Relaxed point defects in CoNiBeSi (F-43m)

Each is one defect in a periodic cell, named by the atoms that it adds and removes. Nearby atoms may have rearranged, and its site needn't be the most stable one. Unless it was free, the lattice is the bulk crystal's, which may come from another functional.

One interstitial H atom (Be8Co8HNi8Si8, net moment 9.6 μB), relaxed in r2SCAN with the lattice free:
33
Lattice="-5.3714 5.3714 0.0001 -0.005 -5.3765 5.4356 5.3814 5.3814 0" pbc="T T T"
H 1.342 1.342 0.01
Ni -1.329 1.339 1.35
Ni -4.032 4.043 1.35
Ni 1.344 4.013 1.35
Ni -1.359 6.716 1.35
Co 1.347 6.718 1.318
Co -1.344 4.028 1.35
Co 4.033 4.033 1.353
Co 1.342 1.342 1.5
Be -0.015 -0.015 2.739
Be -2.676 2.696 2.683
Si -0.011 2.695 2.737
Be 2.699 2.699 2.739
Si -2.676 5.36 2.737
Be -0.012 5.36 2.683
Si 2.703 5.362 2.683
Si -0.009 8.075 2.683
Ni -4.035 1.337 3.904
Co 1.341 -1.367 4.073
Ni -1.349 -1.349 4.072
Co -1.367 1.342 4.073
Ni 1.342 1.342 4.099
Co 4.051 1.342 4.073
Ni -1.344 4.028 4.067
Co 1.342 4.051 4.073
Be -0.025 -2.672 5.432
Be -2.672 -0.025 5.432
Si -0.004 -0.004 5.428
Be 2.684 0 5.427
Si -2.666 2.706 5.434
Be 0 2.684 5.427
Si 2.688 2.688 5.428
Si -0.022 5.35 5.434
